Relaxed crystal structures

Ba8AuSb5 (I-4), relaxed in r2SCAN+rVV10:
{"group": "I-4", "cell": {"a": 10.411, "c": 10.387}, "sites": [["Ba", "8g", 0.0737, 0.1814, 0.3108], ["Ba", "8g", 0.0754, 0.3285, 0.9495], ["Au", "2a", 0, 0, 0], ["Sb", "2c", 0, 0.5, 0.25], ["Sb", "8g", 0.1285, 0.2518, 0.6286]]}

Ba2SnTe3 (P-3m1), relaxed in r2SCAN+rVV10:
{"group": "P-3m1", "cell": {"a": 4.808, "c": 11.817}, "sites": [["Ba", "2d", "1/3", "2/3", 0.6765], ["Sn", "1a", 0, 0, 0], ["Te", "2d", "1/3", "2/3", 0.1465], ["Te", "1b", 0, 0, 0.5]]}
